Relaxed structures: amorphous SiO2/HfO2 with an oxide layer of 75% B and 25% Na

Each slab has the added oxide between SiO2 below and HfO2 above. Learned potentials melted, quenched and relaxed it. DFT then relaxed only its middle, for up to 12 steps.

A slab (B6Hf24Na2O106Si24), relaxed in r2SCAN:
162
Lattice="10.5 0 0 0 10.5 0 0 0 29" pbc="T T F"
O 4.413 2.258 5.464
O 3.94 5.146 5.514
O 2.058 3.404 5.653
O 4.41 7.723 5.768
O 2.868 0.084 5.925
O 1.858 6.798 5.923
O 5.436 10.142 5.855
Si 3.628 3.621 5.998
O 9.622 7.086 5.972
O 7.02 7.79 6.13
Si 4.308 0.776 6.213
O 0.536 1.276 6.162
Si 3.434 6.524 6.25
O 0.703 9.109 6.343
Si 5.616 8.594 6.419
O 10.113 3.799 6.494
Si 0.883 2.815 6.582
O 7.891 5.193 6.603
Si 0.564 7.515 6.6
Si 8.194 6.815 6.724
Si 1.424 10.497 6.661
O 8.135 2.381 7.315
Si 8.693 3.921 7.267
O 3.928 3.719 7.587
O 4.317 1.161 7.804
O 3.536 6.479 7.86
O 5.439 8.671 8.036
O 1.507 2.741 8.098
O 0.491 7.145 8.196
O 1.609 0.13 8.283
O 6.822 0.281 8.332
O 8.406 7.182 8.304
Si 4.563 2.6 8.541
Si 7.302 1.797 8.599
O 6.127 2.892 8.639
O 8.848 4.271 8.828
Si 1.221 1.483 9.085
Si 9.74 7.282 9.243
Si 6.03 9.64 9.186
O 10.143 1.593 9.358
Si 3.334 6.404 9.542
O 9.805 8.783 9.875
O 4.07 2.704 10.034
O 7.764 1.749 10.144
O 2.327 5.222 10.099
O 4.869 6.224 10.122
O 4.885 10.244 10.123
O 7.051 8.839 10.15
Si 8.778 4.75 10.344
O 9.629 6.145 10.395
O 2.592 7.665 10.384
O 1.923 1.504 10.554
Si 9.263 1.866 10.668
O 7.261 5.065 10.718
Si 3.26 2.105 11.27
O 9.317 3.42 11.255
Si 5.942 5.817 11.287
Si 9.915 9.467 11.347
B 1.97 5.228 11.471
O 9.573 0.589 11.631
O 0.977 9.324 11.685
Si 4.785 10.169 11.741
Si 7.148 8.597 11.757
Si 2.307 8.378 11.851
O 0.79 4.86 11.971
O 4.163 1.083 12.146
O 6.502 7.149 12.061
O 3.737 9.053 12.146
O 8.712 8.748 12.2
O 3.009 3.272 12.301
O 5.328 4.758 12.334
O 2.959 5.717 12.356
O 6.228 9.795 12.397
Si 3.849 4.505 12.971
O 1.976 7.848 13.377
Hf 10.306 4.132 13.603
Na 8.746 1.128 13.816
O 0.731 2.525 13.999
O 8.441 3.425 14.184
O 3.986 4.183 14.511
B 2.31 8.519 14.521
O 2.477 9.941 14.491
O 6.708 1.829 14.843
B 3.688 0.024 14.919
B 7.32 3.119 14.914
O 0.313 5.475 14.861
O 3.562 1.394 15.041
O 8.202 9.719 15.068
O 4.749 9.764 15.243
O 10.287 0.327 15.315
B 9.567 9.648 15.302
O 10.214 8.455 15.427
Hf 1.465 1.424 15.552
O 6.602 3.961 15.724
O 2.564 7.853 15.683
Hf 4.873 2.972 15.861
Hf 6.723 0.066 16.161
Hf 0.427 6.84 16.274
O 1.721 3.159 16.581
Hf 4.357 8.162 16.874
O 5.338 1.386 17.13
B 2.429 4.202 17.081
O 1.979 0.275 17.17
O 9.356 6.259 17.246
O 5.162 6.461 17.23
O 3.809 4.02 17.293
O 8.203 0.644 17.352
O 1.872 5.458 17.419
O 5.932 9.205 17.424
O 0.889 8.052 18.241
O 3.35 8.27 18.593
Hf 5.284 5.152 18.726
Hf 1.948 9.903 18.831
O 5.767 3.29 18.935
O 8.412 8.526 18.896
Hf 8.759 10.405 19.031
Hf 5.326 1.427 19.149
Hf 8.863 6.638 19.079
Hf 1.902 6.598 19.174
O 7.066 5.825 19.533
O 0.184 0.096 19.597
O 3.612 0.413 19.609
Na 5.955 8.445 19.591
O 6.922 0.363 19.721
O 3.623 5.612 19.688
O 0.129 5.81 19.719
O 1.852 1.748 21.328
O 5.353 1.746 21.326
O 8.854 1.745 21.326
O 1.852 6.998 21.336
O 5.352 6.996 21.331
O 8.857 6.995 21.334
O 1.855 4.472 21.528
O 5.353 4.472 21.527
O 8.856 4.47 21.526
O 1.855 9.721 21.525
O 5.355 9.72 21.523
O 8.858 9.719 21.526
Hf 0.106 0.335 21.813
Hf 3.605 0.335 21.811
Hf 7.107 0.333 21.81
Hf 0.105 5.586 21.82
Hf 3.604 5.586 21.819
Hf 7.106 5.584 21.817
Hf 1.854 2.998 22.914
Hf 5.354 2.996 22.912
Hf 8.855 2.996 22.912
Hf 5.355 8.249 22.915
Hf 8.857 8.248 22.917
Hf 1.855 8.251 22.918
O 0.102 1.703 23.285
O 3.607 1.704 23.282
O 7.105 1.704 23.28
O 0.105 4.144 23.342
O 3.603 4.144 23.342
O 7.105 4.144 23.34
O 0.103 6.953 23.294
O 3.61 6.955 23.291
O 7.102 6.956 23.285
O 0.107 9.395 23.341
O 3.604 9.397 23.338
O 7.106 9.397 23.337

A slab (B6Hf24Na2O106Si24), relaxed in r2SCAN:
162
Lattice="10.5 0 0 0 10.5 0 0 0 29" pbc="T T F"
O 0.461 9.756 5.487
O 0.655 1.933 5.592
O 9.621 7.134 5.682
O 3.019 0.403 5.919
O 9.746 4.379 5.986
Si 1.363 0.512 6.096
Si 9.87 8.713 6.18
O 8.379 9.39 6.17
Si 10.28 2.947 6.577
Si 9.252 5.818 6.63
O 5.738 10.232 6.599
O 7.651 5.815 7.035
O 3.642 8.702 7.037
Si 4.124 10.233 6.977
O 8.962 2.128 7.115
O 4.944 6.432 7.113
Si 7.14 9.61 7.227
O 2.16 6.698 7.576
O 0.056 8.493 7.633
O 1.25 0.537 7.712
Si 3.674 7.267 7.748
Si 6.43 6.566 7.827
O 0.745 3.134 7.892
O 6.796 8.162 7.891
O 10.139 5.967 7.986
Si 0.728 7.141 8.228
O 7.773 0.113 8.341
O 4.055 0.388 8.47
Si 8.644 1.46 8.567
Si 0.999 1.764 8.749
O 4.439 2.903 9.309
O 6.143 5.999 9.349
O 3.961 7.389 9.343
O 10.048 1.359 9.402
Si 3.809 1.535 9.633
O 7.681 2.185 9.669
O 1.027 7.365 9.774
O 2.119 1.747 9.883
Na 6.159 3.913 9.981
Si 5.21 6.992 10.318
O 8.055 4.9 10.813
O 6.131 8.236 10.789
O 4.189 0.777 11.049
Si 7.482 1.643 11.194
B 8.869 5.747 11.162
O 7.278 0.043 11.309
Si 0.803 7.011 11.306
O 9.679 6.729 11.424
O 4.678 6.221 11.627
O 1.438 5.567 11.712
O 6.29 2.539 11.801
Na 0.852 1.873 12.009
Si 6.809 9.135 11.959
O 8.827 2.014 12.053
O 1.303 8.297 12.123
B 3.887 0.771 12.373
O 8.033 8.336 12.683
O 2.924 10.382 12.819
O 5.713 9.419 13.13
Si 4.573 5.846 13.214
O 4.429 1.69 13.271
Si 5.673 2.797 13.339
O 9.169 4.321 13.267
O 5.272 4.387 13.34
Si 1.558 5.092 13.281
Si 1.735 9.378 13.278
Si 8.693 2.81 13.466
O 0.46 10.419 13.466
O 1.369 3.575 13.725
O 3.025 5.689 13.688
O 0.327 5.936 14.022
O 7.197 2.567 14.084
O 5.157 7.064 14.124
Si 8.436 7.82 14.211
B 9.462 5.24 14.329
O 9.777 2.083 14.424
O 8.411 6.206 14.455
Si 5.678 8.571 14.537
O 2.076 8.53 14.595
O 9.902 8.252 14.659
Si 10.482 0.64 14.847
O 7.201 8.417 15.089
O 5.279 2.714 15.322
O 1.274 1.257 15.584
O 9.643 4.513 15.619
O 4.933 9.479 15.644
O 3.095 3.545 15.728
Hf 0.869 7.337 15.668
Hf 0.831 3.2 15.841
O 9.357 10.449 15.754
B 4.052 2.584 15.938
B 6.471 2.87 16.124
B 2.981 4.923 16.134
O 1.699 5.341 16.081
O 6.864 4.139 16.316
O 4.024 5.609 16.592
O 3.887 1.593 16.828
O 6.753 1.787 17
O 9.789 6.924 17.03
O 9.795 2.156 17.205
Hf 8.554 5.284 17.225
O 6.907 6.651 17.382
O 1.591 8.191 17.412
Hf 5.046 10.357 17.4
Hf 8.729 0.37 17.557
O 1.68 3.161 17.826
Hf 5.468 5.256 17.898
O 6.973 9.786 18.04
O 4.795 8.496 18.181
O 3.157 10.361 18.434
O 9.892 4.651 18.525
O 9.792 9.578 18.528
O 4.722 3.524 18.581
O 7.235 4.392 18.725
Hf 3.129 2 18.784
Hf 10.302 7.707 18.818
Hf 10.434 2.834 18.947
Hf 6.712 7.907 18.918
Hf 2.939 8.423 18.868
Hf 6.62 2.578 19.047
O 5.103 1.185 19.386
O 8.477 1.634 19.356
O 8.48 6.984 19.439
O 5.191 6.487 19.456
O 1.549 6.98 19.545
O 1.384 1.452 19.575
O 3.237 2.693 21.104
O 6.739 2.694 21.104
O 10.24 2.692 21.106
O 3.24 7.943 21.102
O 6.743 7.945 21.101
O 10.243 7.944 21.1
O 3.239 0.166 21.297
O 6.742 0.168 21.298
O 10.239 0.165 21.3
O 3.24 5.417 21.299
O 6.738 5.416 21.299
O 10.237 5.416 21.3
Hf 1.489 1.28 21.588
Hf 4.99 1.281 21.586
Hf 8.491 1.281 21.589
Hf 1.489 6.53 21.584
Hf 4.989 6.532 21.585
Hf 8.487 6.53 21.586
Hf 3.239 3.944 22.689
Hf 6.737 3.944 22.688
Hf 10.238 3.944 22.69
Hf 3.239 9.194 22.686
Hf 6.74 9.195 22.686
Hf 10.24 9.192 22.687
O 1.489 2.648 23.061
O 4.989 2.648 23.058
O 8.491 2.649 23.061
O 1.489 5.09 23.111
O 4.989 5.09 23.113
O 8.486 5.09 23.114
O 1.489 7.898 23.055
O 4.992 7.9 23.056
O 8.49 7.899 23.057
O 1.49 10.339 23.114
O 4.989 10.34 23.11
O 8.489 10.341 23.115

A slab (B6Hf24Na2O106Si24), relaxed in r2SCAN:
162
Lattice="10.5 0 0 0 10.5 0 0 0 29" pbc="T T F"
O 3.448 8.718 5.463
O 0.634 7.739 5.618
O 6.03 9.548 5.593
O 8.596 8.468 5.951
O 4.009 0.845 6.059
O 7.993 0.663 6.224
Si 2.166 7.961 6.189
Si 4.506 9.771 6.174
O 9.42 3.087 6.343
O 9.349 5.873 6.434
O 2.666 6.396 6.415
Si 7.485 9.611 6.366
O 3.148 3.468 6.527
Si 9.773 7.464 6.507
O 10.472 0.589 6.609
Si 9.185 1.55 6.902
Si 3.411 1.947 7.122
Si 9.834 4.478 7.148
Si 2.521 4.906 7.123
O 0.948 4.583 7.297
O 1.863 9.152 7.303
Si 1.078 0.036 7.665
O 2.069 1.305 7.78
O 4.611 9.432 7.772
O 7.209 9.273 7.928
O 10.144 7.732 8.084
O 4.399 2.02 8.419
O 8.902 1.745 8.503
O 3.348 5.159 8.48
O 9.188 4.302 8.637
Si 5.838 8.989 8.726
O 0.243 10.16 9.004
O 5.655 7.423 9.115
Si 0.082 8.581 9.423
Si 9.155 2.941 9.561
Si 4.281 2.409 9.989
Si 3.227 5 10.077
O 5.865 9.786 10.125
O 1.48 8.116 10.152
O 5.631 3.228 10.348
O 3.068 3.425 10.314
O 7.246 5.867 10.392
O 0.035 2.945 10.453
Si 5.817 6.615 10.471
O 9.447 8.338 10.566
O 8.034 2.677 10.7
O 4.56 5.651 10.74
O 1.946 5.682 10.758
O 4.066 1.233 11.067
O 9.523 4.857 11.354
Si 1.743 7.135 11.443
Si 6.715 3.052 11.533
B 10.426 3.815 11.512
Si 6.108 9.281 11.649
Si 8.104 5.481 11.719
O 5.856 7.677 11.71
O 7.606 9.688 12.025
Si 9.533 7.895 12.141
O 7.091 4.396 12.416
O 0.435 7.155 12.377
Si 4.728 1.094 12.549
O 8.354 6.854 12.541
O 2.957 7.406 12.466
O 6.08 2.006 12.577
O 0.573 3.661 12.681
O 5.144 10.039 12.666
B 8.587 10.134 12.847
O 9.56 9.2 13.131
O 8.671 0.92 13.236
O 2.546 9.674 13.577
O 3.777 1.459 13.791
Na 5.552 6.056 13.81
Si 3.091 8.148 13.94
Si 0.068 3.839 14.228
B 9.069 1.421 14.454
O 9.372 2.755 14.506
O 4.623 7.99 14.477
Si 2.904 0.363 14.638
O 10.005 5.273 14.633
O 1.476 0.995 15.088
O 1.33 3.344 15.137
Na 0.4 9.15 15.146
O 7.234 5.598 15.183
O 2.314 7.77 15.293
O 9.123 0.618 15.536
O 5.31 4.311 15.746
B 1.139 2.139 15.762
O 3.591 10.276 15.944
B 6.594 4.67 15.98
Hf 8.899 5.851 16.234
O 9.444 7.76 16.227
Hf 4.186 8.386 16.484
O 2.304 5.452 16.942
O 0.532 2.054 16.979
O 7.4 4.287 17.077
O 10.479 4.701 17.205
B 0.994 5.625 17.208
O 5.198 6.574 17.182
O 5.787 9.317 17.165
Hf 4.098 4.678 17.341
Hf 9.281 0.882 17.499
O 7.304 1.336 17.634
O 0.382 9.928 17.711
O 0.732 6.814 17.828
Hf 9.739 8.206 18.139
O 2.684 3.219 18.237
O 5.153 3.196 18.246
O 8.219 6.756 18.204
O 3.053 8.364 18.286
O 8.432 9.735 18.492
Hf 0.668 3.223 18.748
Hf 6.456 10.209 18.702
O 9.213 2.575 18.757
O 3.729 0.517 18.94
Hf 7.179 3.054 18.86
Hf 6.334 6.617 18.867
O 4 5.649 19.148
Hf 1.97 10.036 19.062
Hf 2.299 6.653 19.244
Hf 3.909 2.346 19.533
O 1.158 1.402 19.658
O 6.551 4.827 19.715
O 1.093 4.947 19.702
O 0.912 8.355 19.742
O 6.131 8.398 19.702
O 6.023 1.506 19.779
O 2.338 3.129 21.345
O 7.588 3.119 21.346
O 2.341 6.617 21.339
O 7.59 6.621 21.343
O 2.34 10.12 21.344
O 7.591 10.115 21.345
O 5.063 3.118 21.538
O 10.311 3.123 21.536
O 5.065 6.618 21.535
O 10.314 6.621 21.532
O 5.065 10.117 21.536
O 10.316 10.124 21.538
Hf 0.929 1.374 21.828
Hf 6.179 1.368 21.829
Hf 0.932 4.872 21.826
Hf 6.18 4.87 21.828
Hf 0.932 8.37 21.823
Hf 6.183 8.368 21.829
Hf 3.595 3.12 22.927
Hf 8.845 3.12 22.929
Hf 3.596 6.618 22.924
Hf 8.848 6.619 22.926
Hf 3.596 10.117 22.926
Hf 8.846 10.118 22.927
O 2.302 1.376 23.298
O 7.552 1.369 23.299
O 2.303 4.876 23.301
O 7.554 4.873 23.299
O 2.304 8.369 23.295
O 7.555 8.37 23.302
O 9.996 8.369 23.348
O 4.742 1.367 23.351
O 9.993 1.371 23.354
O 4.745 4.869 23.352
O 9.996 4.871 23.351
O 4.745 8.368 23.352

A slab (B6Hf24Na2O106Si24), relaxed in r2SCAN:
162
Lattice="10.5 0 0 0 10.5 0 0 0 28" pbc="T T F"
O 6.463 9.793 5.122
O 0.962 0.732 5.176
O 8.982 10.395 5.183
O 3.79 0.089 5.404
O 9.45 2.54 5.424
O 8.366 7.775 5.36
O 7.145 3.904 5.503
O 9.337 5.275 5.733
Si 7.912 9.303 5.701
Si 9.97 1.032 5.783
O 4.889 5.607 5.806
O 4.597 8.189 5.85
Si 2.286 0.317 6.04
O 4.737 3.018 6.046
Si 5.062 9.721 5.96
Si 8.681 3.822 6.071
Si 5.747 4.28 6.238
Si 9.066 6.73 6.415
Si 4.341 6.861 6.711
O 0.046 7.358 6.745
O 1.889 9.407 6.751
O 2.49 1.681 6.913
O 2.732 6.909 7.056
Si 3.699 2.698 7.236
Si 1.471 7.931 7.309
O 7.829 9.237 7.335
O 9.979 0.842 7.399
O 5.452 10.163 7.499
O 8.748 3.639 7.691
O 8.011 6.479 7.675
O 3.157 4.156 7.776
O 6.177 4.528 7.789
O 5.326 6.929 8.021
O 0.675 4.201 8.415
Si 6.609 5.971 8.395
Si 6.807 9.943 8.389
O 4.516 2.015 8.455
O 7.696 0.739 8.851
Si 9.324 0.93 8.889
Si 9.687 3.781 8.946
O 1.321 7.889 8.961
Si 2.187 4.233 9.078
O 9.668 2.333 9.604
O 6.742 8.996 9.703
O 8.912 4.826 9.903
O 2.308 5.614 9.899
O 10.157 10.455 9.863
Si 4.207 2.214 10.02
O 2.731 3.001 10.044
O 6.499 6.367 9.977
Si 1.446 6.945 10.277
Si 5.951 7.847 10.541
O 4.443 8.515 10.531
O 4.372 0.733 10.645
O 2.109 10.174 10.666
O 5.322 3.115 10.767
O 0.016 6.524 10.922
Si 0.645 0.199 11.136
Si 3.643 9.848 11.119
Si 9.593 5.259 11.308
O 2.15 7.661 11.551
O 10.486 3.971 11.696
O 0.728 1.678 11.833
O 6.406 7.529 12.105
O 10.495 9.671 12.194
Si 5.806 3.242 12.319
B 0.602 2.939 12.399
O 8.459 5.679 12.388
O 7.282 2.596 12.617
O 5.91 4.861 12.565
O 3.779 9.793 12.714
Si 6.909 6.107 12.796
B 2.247 7.453 12.892
B 7.483 1.416 13.325
O 4.701 2.579 13.284
O 2.978 6.54 13.531
O 6.502 0.554 13.593
O 1.077 3.26 13.631
O 8.788 1.134 13.73
Si 0.02 9.064 13.662
O 1.458 8.246 13.812
Hf 4.398 0.617 14.024
O 9.28 8.118 13.976
Na 3.447 4.231 14.063
Na 6.874 8.92 14.269
O 7.043 6.403 14.384
B 9.775 1.001 14.631
O 0.307 5.846 14.666
O 0.066 10.337 14.718
O 2.663 1.092 14.829
Hf 8.952 6.437 15.112
Hf 2.117 6.812 15.449
O 4.946 9.833 15.415
O 10.19 1.938 15.52
Hf 0.512 3.914 15.469
O 2.166 4.924 16.037
O 9.236 4.537 16.28
O 3.978 7.266 16.27
Hf 1.481 0.963 16.403
O 8.787 7.553 16.622
O 4.383 4.256 16.78
O 1.308 7.961 16.781
O 1.462 2.831 17.117
Hf 4.532 9.124 17.213
Hf 5.156 5.937 17.313
O 3.238 0.523 17.375
O 8.387 10.289 17.484
O 6.966 2.774 17.602
O 0.3 10.373 17.579
O 7.048 5.56 17.763
O 6.085 8.005 17.864
B 9.631 9.846 17.907
O 5.394 0.455 18.142
B 4.178 1.17 18.123
Hf 8.419 4.034 18.124
Hf 2.844 4.136 18.086
Hf 7.964 7.321 18.368
Hf 7.376 1.117 18.492
O 1.62 5.763 18.497
Hf 1.464 7.654 18.742
O 3.224 8.722 18.656
O 3.931 2.323 18.802
O 9.611 8.793 18.847
O 9.066 2.246 18.919
O 4.16 5.63 18.923
O 9.217 5.787 18.945
O 2.647 0.445 20.549
O 7.9 0.45 20.535
O 7.9 3.946 20.535
O 2.65 7.432 20.548
O 7.902 7.444 20.532
O 2.647 3.934 20.555
O 5.17 0.446 20.732
O 10.425 0.446 20.744
O 5.172 3.944 20.738
O 10.425 3.944 20.747
O 5.174 7.442 20.728
O 10.428 7.447 20.739
Hf 4.053 2.194 21.034
Hf 9.309 2.196 21.026
Hf 4.055 5.692 21.033
Hf 9.311 5.697 21.023
Hf 4.057 9.193 21.026
Hf 9.312 9.196 21.023
Hf 1.392 0.442 22.135
Hf 6.641 0.447 22.117
Hf 1.39 3.941 22.14
Hf 6.644 3.947 22.12
Hf 1.392 7.442 22.133
Hf 6.643 7.446 22.114
O 2.683 2.187 22.513
O 7.931 2.2 22.492
O 2.683 5.691 22.508
O 7.932 5.7 22.486
O 2.684 9.188 22.496
O 5.492 9.196 22.547
O 7.931 9.197 22.484
O 0.24 2.194 22.564
O 5.492 2.196 22.554
O 0.24 5.697 22.56
O 5.492 5.699 22.554
O 0.241 9.194 22.561

A slab (B6Hf24Na2O106Si24), relaxed in r2SCAN:
162
Lattice="10.5 0 0 0 10.5 0 0 0 29" pbc="T T F"
O 3.967 4.629 5.391
O 3.258 1.998 5.626
O 1.226 3.705 5.682
O 4.621 7.228 5.723
Si 2.859 3.557 5.986
O 6.643 5.344 6.053
Si 5.016 5.669 6.138
O 9.304 4.615 6.434
O 6.356 9.007 6.388
O 3.869 9.921 6.442
O 9.648 1.973 6.454
O 8.404 7.239 6.492
O 8.76 9.915 6.615
Si 10.417 3.417 6.664
Si 4.815 8.59 6.657
Si 8.084 5.656 6.818
Si 3.644 0.997 6.872
Si 7.81 8.662 7.02
Si 8.967 0.831 7.403
O 5.014 1.647 7.461
O 2.965 3.715 7.597
O 4.716 5.544 7.715
O 2.458 1.23 8.015
O 7.546 1.38 7.961
O 0.539 3.223 8.183
O 4.599 8.04 8.187
O 8.011 5.58 8.447
O 2.336 6.853 8.371
Si 2.073 2.758 8.549
Si 6.07 1.26 8.608
Si 3.93 6.607 8.613
O 9.85 0.458 8.697
O 7.625 8.585 8.653
O 5.637 10.237 8.977
O 10.43 6.488 9.171
O 0.984 8.976 9.262
Si 1.231 7.386 9.487
Si 9.071 5.785 9.623
Si 6.557 9.159 9.771
O 5.807 2.198 9.872
Si 0.095 10.174 9.906
O 2.458 3.193 10.04
O 4.272 6.119 10.122
O 9.386 4.374 10.34
O 8.309 6.748 10.65
O 5.634 8.175 10.639
O 0.806 0.91 10.717
O 9.801 9.329 11.045
O 7.369 9.9 10.966
O 1.618 7.188 11.064
Si 5.861 2.629 11.422
Si 5.033 6.874 11.353
O 7.355 3.228 11.542
Si 2.914 3.547 11.546
O 4.532 3.556 11.697
Si 8.826 3.84 11.763
Si 8.498 9.366 11.998
Si 0.7 1.685 12.148
O 2.331 4.936 12.127
O 6.256 6.134 12.119
Si 7.838 6.495 12.168
O 9.943 2.765 12.263
O 5.614 1.361 12.389
O 2.13 2.412 12.428
Si 2.34 6.54 12.37
O 3.863 7.094 12.442
O 8.694 5.2 12.716
O 8.169 7.959 12.793
O 8.666 10.442 13.169
O 0.445 0.629 13.337
O 4.653 9.821 13.649
Si 5.242 0.792 13.832
O 1.599 6.803 13.835
B 9.674 0.536 13.891
O 6.845 3.397 14.071
O 3.917 1.69 14.529
O 2.939 8.602 14.483
B 4.207 9.04 14.702
O 6.37 0.787 14.934
B 6.01 3.973 14.941
B 1.993 7.714 14.86
B 3.006 2.438 15.04
O 9.39 1.102 15.061
O 5.506 5.216 15.128
Na 0.101 5.097 15.222
Hf 7.779 2.174 15.494
O 2.15 3.178 15.581
O 4.91 8.847 15.84
O 8.846 3.791 16.033
O 5.79 3.138 16.122
O 1.447 7.757 16.095
Na 5.103 0.964 16.757
Hf 5.438 4.845 17.135
O 7.758 1.802 17.521
O 6.446 6.687 17.543
O 0.279 4.875 17.639
O 3.234 1.908 17.7
O 3.518 4.638 17.678
O 0.17 2.248 17.841
O 3.589 7.187 17.794
Hf 5.347 8.387 17.766
Hf 1.913 3.445 17.979
Hf 9.005 3.596 17.969
Hf 2.031 8.5 17.952
O 7.119 4.325 18.14
O 3.766 9.684 18.218
O 10.408 8.021 18.305
O 6.525 9.879 18.256
B 9.394 8.608 19.039
O 1.529 10.203 19.002
Hf 7.186 0.911 19.227
O 9.169 9.962 19.154
Hf 3.424 0.852 19.292
Hf 0.187 6.064 19.291
Hf 0.08 0.998 19.363
Hf 3.564 5.961 19.404
Hf 7.042 5.976 19.391
O 5.282 4.992 19.524
O 8.981 5.077 19.53
O 5.346 1.629 19.637
O 1.833 4.845 19.604
O 1.907 7.439 19.744
O 1.838 2.192 19.829
O 8.852 2.173 19.817
O 5.377 7.55 19.804
O 8.68 7.663 19.773
O 0.09 1.043 21.462
O 3.594 1.044 21.466
O 7.091 1.046 21.465
O 0.092 6.293 21.462
O 3.594 6.294 21.465
O 7.087 6.294 21.466
O 0.094 3.569 21.657
O 3.595 3.571 21.657
O 7.089 3.572 21.659
O 0.092 8.821 21.657
O 3.595 8.82 21.658
O 7.09 8.822 21.656
Hf 1.844 2.455 21.945
Hf 5.342 2.454 21.949
Hf 8.841 2.455 21.946
Hf 1.842 7.706 21.943
Hf 5.343 7.704 21.947
Hf 8.841 7.706 21.946
Hf 0.094 5.04 23.045
Hf 3.594 5.04 23.048
Hf 0.093 10.293 23.046
Hf 3.595 10.29 23.049
Hf 7.093 10.291 23.049
Hf 7.091 5.04 23.05
O 1.838 1.086 23.419
O 5.346 1.084 23.425
O 8.844 1.085 23.421
O 1.839 6.335 23.415
O 5.342 6.333 23.423
O 8.844 6.332 23.416
O 1.845 3.893 23.472
O 5.34 3.89 23.48
O 8.842 3.891 23.472
O 1.845 9.145 23.47
O 5.343 9.142 23.476
O 8.841 9.143 23.472

A slab (B6Hf24Na2O106Si24), relaxed in r2SCAN:
162
Lattice="10.5 0 0 0 10.5 0 0 0 29" pbc="T T F"
O 2.502 4.258 5.421
O 5.231 5.897 5.643
O 10.445 3.09 5.839
Si 3.899 4.96 6.07
O 7.493 2.953 6.265
O 7.966 6.501 6.3
Si 1.437 3.488 6.434
O 4.702 3.563 6.398
Si 9.06 3.06 6.78
Si 6.396 6.218 6.787
O 0.376 6.528 6.813
O 3.147 6.063 7.043
O 2.119 2.193 7.098
Si 6.14 3.351 7.147
Si 9.309 6.097 7.183
O 9.16 4.525 7.424
O 5.918 7.503 7.643
O 6.425 4.864 7.724
Si 1.668 5.991 7.733
O 9.197 1.808 7.813
O 1.319 4.409 7.794
O 5.834 2.175 8.217
O 5.696 10.062 8.381
O 3.481 0.656 8.463
O 9.209 6.753 8.631
Si 2.323 1.757 8.65
Si 6.169 8.598 8.802
Si 5.029 0.92 8.881
O 7.749 8.847 8.994
O 0.892 1.212 9.172
O 1.892 6.64 9.213
Si 9.854 1.72 9.296
Si 8.74 7.794 9.695
O 2.807 2.801 9.814
O 3.27 8.756 9.943
O 9.081 0.502 10.031
O 10.062 8.558 10.211
O 9.645 2.988 10.333
O 5.668 8.404 10.327
Si 2.765 7.259 10.426
O 4.929 0.546 10.519
O 3.901 6.111 10.707
O 7.926 6.954 10.769
Si 4.507 9.436 10.786
Si 9.773 9.933 11.007
Si 2.828 3.022 11.432
O 0.649 0.022 11.559
O 4.346 3.616 11.713
Si 9.096 3.283 11.896
Si 4.523 5.255 11.949
O 2.172 7.635 11.907
O 1.889 4.221 11.987
O 8.491 4.791 12.023
O 6.075 5.601 12.089
Si 7.59 6.129 12.094
O 8.765 9.494 12.197
O 2.471 1.65 12.261
O 8.118 2.104 12.382
O 4.223 9.267 12.351
Na 5.689 1.672 12.538
Si 1.356 0.589 12.883
O 10.305 3.326 12.982
Si 2.917 8.549 13.044
O 3.79 5.622 13.322
O 7.801 7.247 13.28
Si 1.119 4.133 13.446
O 10.323 7.507 13.388
Si 8.958 8.412 13.42
O 2.066 9.803 13.605
O 0.254 0.962 13.995
O 6.537 0.352 14.181
Hf 8.205 1.105 14.241
O 0.754 5.503 14.197
O 3.422 7.727 14.326
B 3.998 6.467 14.39
B 10.452 6.596 14.426
O 2.07 3.273 14.459
O 9.075 9.43 14.659
O 7.774 2.932 15.044
O 4.738 6.108 15.421
O 9.83 6.802 15.61
Na 6.024 9.107 15.748
Hf 0.214 10.412 15.83
Si 2.006 2.709 15.989
O 7.554 6.49 16.025
O 2.144 1.035 16.114
O 8.902 0.787 16.234
O 0.394 2.803 16.339
B 7.699 3.442 16.257
B 8.668 7.195 16.29
O 0.981 8.813 16.629
O 3.096 3.387 16.932
O 6.57 3.809 16.967
B 10.199 3.786 16.981
Hf 5.903 5.787 16.984
O 8.808 3.658 17.129
O 8.679 8.221 17.25
O 0.339 4.815 17.522
O 6.48 10.312 17.592
O 5.856 7.613 17.749
O 3.656 9.031 17.777
O 0.163 0.219 17.934
Hf 2.86 0.259 17.929
Hf 8.427 0.404 18.139
B 5.912 0.939 18.096
O 4.592 1.307 18.179
O 4.265 5.612 18.333
Hf 0.38 8.538 18.548
O 6.906 1.769 18.583
O 7.234 5.744 18.755
Hf 3.747 3.593 18.864
O 2.208 1.928 19.026
O 1.822 7.165 18.988
Hf 4.154 7.611 19.01
Hf 7.559 3.693 19.081
Hf 7.509 7.702 19.082
O 9.252 1.88 19.245
O 9.649 7.028 19.199
Hf 0.49 5.561 19.329
O 9.027 9.485 19.572
O 1.784 9.87 19.591
Hf 0.537 1.233 19.744
O 5.614 3.819 19.71
O 2.167 4.391 19.771
O 9.331 4.368 19.81
O 5.733 8.694 19.832
O 0.429 2.733 21.347
O 3.926 2.733 21.347
O 7.428 2.736 21.346
O 0.43 7.984 21.349
O 3.927 7.984 21.35
O 7.431 7.985 21.349
O 0.432 0.009 21.543
O 3.932 0.009 21.543
O 7.433 0.01 21.54
O 0.434 5.261 21.544
O 3.933 5.26 21.543
O 7.434 5.262 21.541
Hf 2.182 4.145 21.833
Hf 5.683 4.146 21.831
Hf 9.183 4.147 21.831
Hf 2.182 9.396 21.834
Hf 5.682 9.397 21.832
Hf 9.182 9.397 21.833
Hf 0.433 1.482 22.931
Hf 3.933 1.482 22.931
Hf 7.433 1.483 22.929
Hf 0.434 6.732 22.933
Hf 3.934 6.73 22.933
Hf 7.434 6.731 22.932
O 2.179 2.775 23.306
O 5.68 2.776 23.302
O 9.18 2.776 23.302
O 2.179 8.025 23.308
O 5.68 8.026 23.305
O 9.182 8.026 23.306
O 2.183 0.334 23.357
O 5.684 0.335 23.356
O 9.182 0.335 23.357
O 2.185 5.583 23.358
O 5.685 5.585 23.357
O 9.184 5.585 23.357
